Computed properties of CrAgSe4 (P2/m)

This crystal was derived from CrAuSe4 (P2/m; itself a constructed crystal) by replacing Au by Ag.

Method
The geometry is from r2SCAN (our DFT code, 500 eV cutoff) under symmetry constraints. Single-point runs followed with PBEsol+SOC (VASP). Values from PBEsol (our DFT code) follow a separate relaxation.

Computing times, on virtual CPUs of a shared AMD EPYC server
Method | k-points | One run
r2SCAN (our DFT code) | 9×7×2 | 93 s on 2 CPUs
PBEsol (our DFT code) | 9×7×2 | 2.6 min on 1 CPU
PBEsol+SOC (VASP) | 9×7×2 | not given
r2SCAN (our DFT code, second run) | 9×7×2 | 68 s on 2 CPUs
HSE06 (our DFT code) | 9×7×2 | 1.9 min on 16 CPUs
PBEsol+DMFT (w2dynamics) | 10×8×6 | not given
One run is the wall time to compute the 12-atom cell from scratch, at fixed geometry with those k-points, plus any analysis of its bands, orbitals and charges, which differs between methods. DMFT's k-points and times are for primitive cells, which can have fewer atoms, and one run covers its bands and all the iterations of its loop.

r2SCAN tends to overstate a metal's moments. The density of states is a broadened average over interpolated bands, and can be 20% or more from the value at the Fermi level itself. Bulk CrAgSe4 was computed with one antiparallel order, which can lower its symmetry. At its relaxed geometry under PBEsol, the parallel order ends about 35 meV per magnetic atom higher, and no other order was tried.

Structure
data_CrAgSe4
_symmetry_space_group_name_H-M 'P2/m'
_symmetry_Int_Tables_number 10
_cell_length_a 5.066
_cell_length_b 3.742
_cell_length_c 7.148
_cell_angle_alpha 90
_cell_angle_beta 93.04
_cell_angle_gamma 90
loop_
_atom_site_label
_atom_site_fract_x
_atom_site_fract_y
_atom_site_fract_z
Cr1 0 0.5 0.5
Se1 0.3044 0 0.395
Se2 0.7862 0.5 0.1761
Ag1 0 0 0

Properties
Property | Method and value
Formation energy (eV/atom) | r2SCAN gives −0.342, PBEsol gives −0.201
Volume per atom (Å³) | r2SCAN gives 22.55, PBEsol gives 21.09
Bulk modulus (GPa) | PBEsol gives 43
Density of states within 0.4 eV of E_F (states/eV per atom) | r2SCAN gives 0.25, PBEsol gives 0.37, PBEsol+SOC gives 0.35
Shear modulus (GPa) | PBEsol gives 25
Debye temperature from elasticity (K) | PBEsol gives 240

It has no band gap in r2SCAN. GAM in the program VASP disagrees on the volume per atom, giving 25.22 Å³. Dynamical mean-field theory (PBEsol+DMFT in w2dynamics; U = 4.5 eV and J = 0.7 eV on Cr d; a static U of 3 eV on Se p) describes the paramagnet at 600 K. Such results depend on U and J, and some true Mott insulators stay metals. The paramagnet is a bad metal, in which d electrons of Cr scatter too strongly to form quasiparticles, so it has no mass enhancement. It has unscreened d moments of up to 3.2 μB.

Stability
At 0 K, r2SCAN finds no imaginary vibration at the zone centre.